Relaxed surfaces of AlF3 (P-1)

Miller indices refer to the conventional cell with roughly a = 4.9 Å, b = 5.0 Å, c = 36.4 Å, alpha = 85.2°, beta = 90.7°, gamma = 90.2°. A slab's termination, or an adsorbate's site, needn't be the most stable one. Unless it was free, the lattice is the bulk crystal's, which may come from another functional.

A (001) slab (40 Al and 120 F atoms), relaxed in r2SCAN:
160
Lattice="5.0235 0 0 -0.0612 9.6668 0 0 0 49.9156" pbc="T T F"
F 3.113 3.331 7.024
F 3.11 8.112 7.057
F 1.525 0.745 7.8
F 1.465 5.601 7.843
Al 2.386 4.277 8.13
Al 2.37 9.088 8.128
F 1.428 3.326 9.263
F 3.646 4.763 9.27
F 1.392 8.167 9.269
F 3.618 9.593 9.274
F 0.314 1.409 10.619
F 0.283 6.244 10.621
F 2.838 1.832 10.712
F 2.806 6.667 10.712
Al 3.892 0.41 11.006
Al 1.366 2.818 10.999
Al 3.861 5.244 11.003
Al 1.335 7.652 11.002
F 4.92 3.817 11.274
F 4.889 8.65 11.282
F 2.402 4.249 11.399
F 2.371 9.083 11.403
F 4.013 0.851 12.748
F 1.407 2.355 12.743
F 3.982 5.682 12.747
F 1.377 7.187 12.745
F 2.994 3.787 14.151
F 0.481 4.238 14.18
F 2.964 8.621 14.152
F 0.45 9.072 14.18
Al 4.057 0.388 14.491
Al 1.526 2.804 14.488
Al 4.026 5.221 14.49
Al 1.495 7.637 14.489
F 2.575 1.37 14.792
F 0.061 1.821 14.836
F 2.544 6.203 14.793
F 0.03 6.655 14.835
F 1.624 3.248 16.233
F 4.09 4.768 16.234
F 1.593 8.082 16.234
F 4.06 9.601 16.235
F 0.661 1.363 17.646
F 0.63 6.197 17.646
F 3.17 1.815 17.666
F 3.14 6.649 17.666
Al 4.216 0.381 17.979
Al 1.69 2.798 17.978
Al 4.186 5.214 17.979
Al 1.659 7.631 17.979
F 0.209 3.78 18.29
F 2.718 4.232 18.313
F 0.179 8.613 18.291
F 2.688 9.065 18.313
F 4.308 0.827 19.724
F 1.76 2.347 19.723
F 4.277 5.66 19.724
F 1.729 7.181 19.724
F 3.319 3.775 21.136
F 3.288 8.609 21.136
F 0.804 4.228 21.155
F 0.774 9.061 21.155
Al 4.378 0.376 21.468
Al 1.851 2.793 21.468
Al 4.348 5.21 21.468
Al 1.82 7.626 21.468
F 2.898 1.359 21.782
F 0.383 1.811 21.801
F 2.867 6.192 21.782
F 0.353 6.644 21.801
F 1.941 3.239 23.213
F 4.418 4.76 23.213
F 1.911 8.072 23.213
F 4.388 9.593 23.213
F 0.984 1.355 24.626
F 3.493 1.807 24.644
F 0.953 6.188 24.626
F 3.462 6.64 24.644
Al 4.539 0.372 24.958
Al 2.012 2.789 24.958
Al 4.509 5.206 24.958
Al 1.982 7.622 24.958
F 0.532 3.771 25.272
F 3.041 4.223 25.29
F 0.501 8.605 25.272
F 3.01 9.057 25.29
F 4.63 0.818 26.702
F 2.083 2.339 26.703
F 4.599 5.652 26.702
F 2.052 7.172 26.703
F 3.641 3.767 28.115
F 1.127 4.219 28.134
F 3.611 8.601 28.115
F 1.096 9.053 28.134
Al 4.7 0.368 28.447
Al 2.174 2.785 28.447
Al 4.67 5.202 28.447
Al 2.143 7.618 28.447
F 3.22 1.35 28.761
F 0.706 1.803 28.779
F 3.189 6.184 28.761
F 0.675 6.636 28.779
F 2.265 3.231 30.192
F 4.74 4.752 30.192
F 2.234 8.064 30.192
F 4.709 9.585 30.192
F 1.306 1.346 31.602
F 3.815 1.798 31.625
F 1.276 6.179 31.603
F 3.785 6.632 31.625
Al 4.862 0.364 31.936
Al 2.335 2.78 31.937
Al 4.832 5.197 31.937
Al 2.304 7.614 31.937
F 0.854 3.763 32.25
F 0.824 8.596 32.25
F 3.364 4.215 32.27
F 3.333 9.048 32.27
F 4.958 0.81 33.681
F 2.401 2.33 33.682
F 4.927 5.643 33.681
F 2.37 7.163 33.682
F 3.964 3.757 35.08
F 1.45 4.208 35.122
F 3.933 8.59 35.08
F 1.419 9.041 35.123
Al -0.001 0.357 35.425
Al 2.499 2.774 35.427
Al -0.032 5.19 35.425
Al 2.468 7.608 35.428
F 3.544 1.34 35.735
F 3.513 6.173 35.736
F 1.03 1.79 35.764
F 1 6.624 35.765
F 2.617 3.225 37.171
F 0.012 4.73 37.169
F 2.587 8.056 37.172
F -0.019 9.561 37.168
F 1.622 1.329 38.512
F 1.592 6.162 38.516
F 4.128 1.761 38.634
F 4.097 6.594 38.641
Al 0.163 0.335 38.91
Al 2.659 2.759 38.913
Al 0.133 5.167 38.912
Al 2.628 7.593 38.917
F 1.188 3.744 39.203
F 1.156 8.579 39.203
F 3.711 4.167 39.294
F 3.68 9.003 39.296
F 0.376 0.819 40.642
F 2.602 2.244 40.646
F 0.348 5.648 40.645
F 2.566 7.086 40.652
Al 1.624 1.323 41.787
Al 1.608 6.134 41.786
F 2.53 0 42.116
F 2.529 4.811 42.072
F 0.884 2.299 42.859
F 0.881 7.081 42.891

A (11-1) slab (60 Al and 180 F atoms), relaxed in r2SCAN with the first 93 atoms held:
240
Lattice="6.9933 0 0 -0.4733 36.1564 0 0 0 25.9938" pbc="T T F"
F 2.628 27.709 10.809
F 5.496 28.375 10.849
F 6.246 31.195 11.029
F 4.008 14.571 11.093
F 2.119 31.858 11.068
F 2.87 34.68 11.249
F 4.54 16.933 11.269
F 5.736 35.343 11.288
F 5.071 19.296 11.445
F 6.96 2.009 11.469
F 2.833 2.672 11.508
F 3.583 5.491 11.689
F 6.451 6.158 11.729
F 0.233 20.628 11.812
F 0.207 8.956 11.907
F 3.082 9.648 11.949
F 1.757 22.688 11.852
F 3.873 24.108 12
F 3.816 12.321 12.121
Al 1.985 20.916 12.125
Al 5.482 20.938 12.108
F 5.381 26.168 12.112
F 6.773 13.206 12.182
F 0.499 27.595 12.216
Al 2.123 24.392 12.333
Al 5.62 24.397 12.34
F 2.005 29.651 12.338
F 3.735 21.213 12.422
F 4.116 31.08 12.435
Al 4.026 15.695 12.46
F 0.102 17.794 12.534
F 2.233 19.171 12.543
F 5.861 22.624 12.604
Al 2.247 27.877 12.557
Al 5.743 27.879 12.557
F 5.622 33.136 12.559
F 0.376 24.674 12.675
F 0.74 34.566 12.655
F 2.719 0.465 12.779
F 2.488 26.103 12.781
Al 2.367 31.362 12.777
Al 5.864 31.363 12.777
F 4.83 1.895 12.875
F 3.995 28.159 12.898
F 6.336 3.95 12.998
F 2.724 16.77 12.997
F 6.106 29.589 12.996
Al 2.488 34.848 12.997
Al 5.984 34.848 12.997
F 1.454 5.38 13.096
F 0.619 31.645 13.119
Al 3.081 2.177 13.217
Al 6.578 2.177 13.217
F 2.961 7.437 13.213
F 2.729 33.074 13.215
F 5.073 8.866 13.318
F 4.236 35.13 13.339
F 6.82 0.403 13.435
Al 3.202 5.663 13.437
Al 6.698 5.661 13.437
F 6.581 10.916 13.39
F 3.215 14.369 13.45
F 5.347 15.746 13.46
Al 1.422 17.845 13.534
F 1.332 2.459 13.559
F 1.713 12.327 13.572
F 3.443 3.889 13.656
Al 3.325 9.147 13.66
Al 6.822 9.143 13.654
F 4.95 5.945 13.778
F 5.669 20.334 13.811
F 0.068 7.371 13.882
Al -0.033 12.602 13.886
Al 3.464 12.624 13.868
F 1.632 21.218 13.873
F 1.575 9.431 13.994
F 2.367 23.891 14.045
F 3.692 10.851 14.142
F 5.241 24.584 14.087
F 5.216 12.912 14.182
F 5.991 27.382 14.265
F 1.865 28.048 14.305
F 0.378 14.243 14.549
F 2.616 30.868 14.485
F 5.482 31.531 14.525
F 0.909 16.606 14.725
F 6.233 34.353 14.705
F 2.105 35.016 14.745
F 3.329 1.682 14.925
F 1.44 18.969 14.901
F 6.196 2.345 14.965
F -0.047 5.164 15.145
F 2.82 5.831 15.185
F 4.867 21.185 7.342
F 1.934 28.462 7.383
F 2.492 19.656 7.491
F 5.608 32.02 7.567
F 2.27 35.533 7.774
F 1.271 16.27 7.903
F 6.398 2.891 7.967
F 2.979 6.344 8.185
F 3.883 9.178 8.418
F 6.193 22.942 8.443
F 0.554 24.982 8.38
F 6.756 10.137 8.479
F 2.148 23.036 8.464
F 2.6 26.321 8.594
F 0.533 20.722 8.741
Al 5.845 21.123 8.651
F 4.159 24.454 8.74
F 4.165 28.293 8.695
F 3.381 13.635 8.797
F 6.146 29.801 8.782
Al 2.305 24.622 8.873
Al 5.906 24.59 8.893
F 5.645 26.383 8.853
F 0.814 31.672 8.861
F 5.52 19.363 8.987
Al 1.925 19.492 9.01
Al 2.346 28.108 8.966
F 2.67 33.297 9.023
Al 5.998 31.616 9.138
F 4.447 35.05 9.081
F 6.65 0.656 9.235
Al 5.84 28.147 9.185
F 1.547 2.297 9.319
Al 2.64 35.118 9.344
Al 0.658 16.23 9.416
F 5.96 16.868 9.396
F 0.558 27.812 9.379
Al 2.471 31.609 9.413
Al 6.737 2.485 9.543
F 3.186 4.165 9.474
F 5.157 5.727 9.541
F 2.315 29.85 9.47
F 4.208 31.396 9.543
F 6.707 7.677 9.62
F 0.031 14.502 9.631
F 0.871 18.272 9.589
F 3.323 18.362 9.553
Al 6.103 35.118 9.626
F 6.087 33.348 9.688
Al 3.21 2.477 9.836
Al 3.351 6.03 9.764
F 0.854 35.039 9.78
F 3.312 0.698 9.889
F 1.719 9.168 9.926
F 3.283 11.218 9.947
F 4.958 2.491 10.003
Al 6.812 5.995 10.031
Al 3.509 9.418 10.009
Al -0.035 9.495 9.993
F 0.002 4.204 10.095
F 5.424 12.674 10.098
Al 4.945 18.141 10.097
F 1.555 6.068 10.247
Al 3.612 12.916 10.277
F 5.338 21.511 10.325
F 2.363 20.541 10.387
F 3.663 7.626 10.476
Al 0.122 12.92 10.461
F 5.249 9.645 10.585
F 6.051 24.322 10.581
F 1.96 24.833 10.566
F 0.367 11.211 10.667
F 1.834 13.185 10.743
F 1.577 16.117 10.805
F 5.02 22.392 15.216
F 3.635 20.336 15.257
F 3.531 8.745 15.448
F 0.196 23.862 15.391
F 6.419 9.269 15.484
F 3.636 17.22 15.513
Al 5.329 20.74 15.473
F 1.724 25.915 15.506
F 0.172 11.874 15.564
F 3.066 12.81 15.723
Al 1.835 20.652 15.668
F 3.882 27.406 15.761
Al 0.378 15.424 15.859
F 0.014 20.911 15.898
Al 1.938 24.131 15.935
Al 5.472 24.082 15.937
Al 5.616 27.54 15.944
F 5.352 29.328 15.892
F 2.203 22.317 16.045
F 0.467 30.917 15.997
F 3.721 24.428 16.063
Al 2.215 31.038 16.143
F 1.964 32.817 16.101
Al 2.077 27.507 16.194
F 4.083 34.407 16.212
F 6.056 0.147 16.315
F 1.185 1.778 16.439
F 6.07 16.461 16.418
F 5.416 19.127 16.386
F 5.773 25.863 16.385
F 0.271 27.876 16.43
Al 5.678 31.025 16.424
Al 5.828 34.527 16.355
F 2.729 3.642 16.528
F 2.336 29.368 16.533
Al 2.933 1.855 16.567
F 4.857 5.38 16.598
F 3.876 31.355 16.636
Al 2.295 34.517 16.624
Al 4.684 17.593 16.726
Al 6.386 1.839 16.83
Al 6.587 5.332 16.8
F 1.718 15.095 16.784
F 5.935 32.857 16.78
F 6.435 14.02 16.901
F 0.492 34.837 16.856
F 3.018 0.19 17.001
Al 3.059 5.335 16.996
F 4.588 2.156 17.081
Al 3.169 8.858 17.1
Al 6.583 8.93 17.141
F 4.98 12.009 17.131
Al 6.701 12.336 17.145
F 2.075 19.878 17.143
F 6.412 7.174 17.219
F 6.607 3.688 17.255
F 1.254 5.624 17.279
F 1.367 8.738 17.258
F 2.957 10.588 17.413
Al 3.16 12.422 17.411
F 5.642 23.322 17.416
F 3.245 7.189 17.454
F 1.56 24.321 17.54
F 4.876 9.051 17.681
F 1.354 12.493 17.74
F 6.813 10.567 17.794
F 2.392 27.183 17.788
F 5.949 30.63 18.019
F 2.568 34.112 18.218
F 4.375 17.3 18.296
F 6.667 1.444 18.427
F 3.38 4.973 18.598
F 3.561 13.102 18.843

A (11-2) slab (60 Al and 180 F atoms), relaxed in r2SCAN with the first 145 atoms held:
240
Lattice="6.9933 0 0 3.1572 36.6469 0 0 0 28.3877" pbc="T T F"
F 5.071 18.052 11.182
Al 3.081 0.843 11.331
Al 6.578 0.842 11.331
F 6.336 2.629 11.28
F 6.773 11.919 11.342
F 2.628 26.487 11.342
F 5.496 27.147 11.445
F 9.977 35.703 11.381
F 1.454 4.043 11.513
F 1.332 1.091 11.698
F 7.226 19.344 11.672
F 2.961 6.079 11.824
F 3.443 2.505 11.93
Al 3.202 4.292 11.879
Al 6.698 4.29 11.879
Al 4.026 14.372 11.852
F 8.75 21.391 11.907
F 6.246 29.937 11.89
Al 1.985 19.601 12.012
Al 5.482 19.624 11.997
F 9.112 30.593 11.992
F 5.073 7.492 12.063
F 7.095 16.454 12.124
F 4.95 4.541 12.245
F 3.873 22.791 12.188
F 6.581 9.526 12.328
F 2.233 17.824 12.264
F 3.735 19.868 12.336
Al 3.325 7.74 12.43
Al 6.822 7.736 12.424
F 9.863 33.387 12.438
F 7.061 5.951 12.483
F 2.724 15.391 12.489
Al 2.123 23.042 12.547
F 5.381 24.831 12.494
F 5.736 34.042 12.54
F 1.713 10.914 12.642
F 5.861 21.256 12.649
Al 5.62 23.046 12.554
F 3.215 12.958 12.714
F 7.492 26.241 12.732
F 1.575 7.991 12.789
F 5.347 14.328 12.853
F 7.369 23.29 12.914
F 3.329 0.188 12.986
Al 3.464 11.181 12.965
Al 6.96 11.158 12.981
F 8.999 28.277 13.048
F 6.196 0.844 13.087
F 3.692 9.391 13.07
Al 1.422 16.41 13.125
Al 5.743 26.492 13.098
Al 9.24 26.49 13.099
F 2.488 24.703 13.154
F 5.216 11.438 13.305
F 4.116 29.691 13.279
F 6.946 3.635 13.533
F 3.995 26.739 13.465
F 2.82 4.294 13.635
F 5.669 18.862 13.636
Al 5.864 29.94 13.646
Al 9.361 29.939 13.646
F 5.622 31.726 13.596
F 6.106 28.153 13.697
F 7.371 12.729 13.796
F 8.625 19.737 13.781
F 7.733 33.14 13.827
F 7.612 30.188 14.013
F 3.57 7.063 14.077
F 9.239 35.175 14.144
F 6.444 7.748 14.184
F 7.902 15.065 14.194
F 2.367 22.382 14.204
F 2.729 31.602 14.244
Al 5.984 33.389 14.194
Al 9.481 33.389 14.194
F 5.241 23.067 14.311
F 4.357 36.589 14.375
F 7.179 10.393 14.607
F 8.433 17.401 14.592
F 4.236 33.637 14.561
Al 2.947 0.19 14.742
Al 6.444 0.191 14.742
F 2.705 1.977 14.691
F 3.143 11.268 14.752
F 5.991 25.836 14.752
F 6.346 35.051 14.792
F 4.817 3.391 14.923
F 8.858 26.496 14.855
F 4.695 0.44 15.108
F 3.595 18.692 15.083
F 6.323 5.427 15.234
F 6.806 1.854 15.34
Al 3.068 3.639 15.29
Al 6.565 3.64 15.289
Al 7.389 13.72 15.263
F 5.119 20.739 15.317
F 2.616 29.286 15.3
Al 5.347 18.949 15.422
Al 1.851 18.972 15.407
F 5.482 29.942 15.402
F 1.442 6.84 15.474
F 3.465 15.803 15.535
F 7.236 22.139 15.598
F 1.319 3.889 15.656
F 2.95 8.874 15.738
F 5.596 17.172 15.674
F 7.098 19.216 15.746
Al 3.191 7.084 15.834
Al 6.688 7.088 15.841
F 6.233 32.735 15.848
F 3.431 5.299 15.893
F 6.087 14.739 15.899
F 8.743 24.179 15.905
F 9.099 33.391 15.95
Al 1.99 22.394 15.964
Al 5.486 22.39 15.957
F 5.076 10.262 16.052
F 6.578 12.306 16.124
F 2.231 20.604 16.06
F 3.862 25.59 16.142
F 4.938 7.339 16.2
F 1.716 13.676 16.263
F 3.738 22.638 16.324
Al 3.33 10.506 16.391
Al 6.827 10.53 16.376
F 9.849 36.184 16.396
F 2.565 0.193 16.498
F 7.055 8.739 16.481
Al 4.785 15.759 16.535
Al 5.61 25.838 16.509
Al 9.106 25.84 16.508
F 5.368 27.625 16.458
F 5.851 24.051 16.564
F 1.585 10.787 16.715
F 7.479 29.039 16.69
F 3.316 2.983 16.943
F 7.357 26.087 16.875
F 6.183 3.643 17.046
F 2.038 18.211 17.046
F 8.985 31.074 17.006
F 2.475 27.502 17.107
Al 5.73 29.288 17.056
Al 9.227 29.288 17.056
F 3.741 12.078 17.206
F 5.962 19.915 6.915
F 1.822 19.325 7.163
F 9.011 27.708 8.032
F 5.539 22.05 8.335
F 3.896 19.997 8.43
Al 5.691 19.924 8.54
F 5.736 31.172 8.53
Al 2.137 20.067 8.58
F 7.512 23.569 8.602
F 2.374 21.947 8.714
F 5.799 18.166 8.967
F 7.416 20.382 9.016
F 9.166 25.356 8.969
Al 5.788 23.519 9.116
F 4.005 23.802 9.126
F 9.399 34.698 9.108
Al 2.219 23.623 9.16
F 5.956 25.332 9.231
F 4.162 26.936 9.266
F 5.838 28.798 9.503
Al 2.356 27.115 9.559
F 2.81 1.393 9.768
F 7.686 16.746 9.751
Al 5.832 27.084 9.765
F 7.836 30.358 9.791
F 7.564 27.057 9.991
Al 6.034 30.577 10.059
F 9.423 32.279 10.077
F 2.673 28.785 10.222
F 6.373 4.773 10.295
Al 6.147 16.929 10.314
F 2.335 19.49 10.251
F 5.355 20.365 10.339
Al 9.494 30.55 10.327
F 3.535 13.76 10.407
F 4.463 33.779 10.35
F 4.247 30.627 10.483
F 5.05 15.673 10.648
Al 9.66 34.051 10.62
F 5.979 35.727 10.723
F 7.187 7.685 10.771
F 6.016 23.119 10.768
F 8.887 23.643 10.844
F 6.352 32.243 10.754
F 4.91 0.563 10.919
F 3.122 8.479 10.922
Al 6.123 34.002 10.869
F 7.867 34.128 11.029
F 4.097 32.628 17.373
F 5.677 21.608 17.463
F 3.898 29.577 17.484
Al 5.841 32.756 17.507
F 6.905 6.498 17.569
F 8.626 22.416 17.621
F 5.582 34.523 17.623
F 2.799 7.024 17.667
F 6.003 31.047 17.68
Al 9.293 32.707 17.753
F 4.51 14.797 17.913
F 7.71 36.109 17.91
F 3.561 9.611 17.985
F 7.496 33.022 18.031
Al 9.457 36.189 18.049
F 2.435 25.365 18.103
F 6.088 1.322 18.167
F 6.459 10.519 18.226
F 9.555 34.484 18.322
Al 5.917 36.156 18.308
F 1.231 3.019 18.401
Al 2.964 2.981 18.608
Al 3.745 13.152 18.644
F 5.999 28.748 18.628
F 4.118 36.442 18.589
Al 6.43 2.962 18.803
F 2.994 1.295 18.899
F 4.626 3.216 19.113
F 2.42 13.974 19.134
F 2.791 4.758 19.178
Al 6.561 6.448 19.233
Al 2.98 6.518 19.285
F 9.531 32.089 19.284
F 6.636 4.748 19.423
F 4.757 6.304 19.356
F 5.183 12.721 19.363
F 1.399 9.563 19.524
Al 3.134 9.888 19.623
F 2.914 11.563 19.643
F 6.366 8.134 19.697
F 1.275 6.576 19.832
Al 6.595 9.965 19.865
F 6.193 35.592 19.854
F 3.225 8.074 20.103
F 4.8 9.966 20.206
F 6.75 2.428 20.357
F 7 10.501 21.359
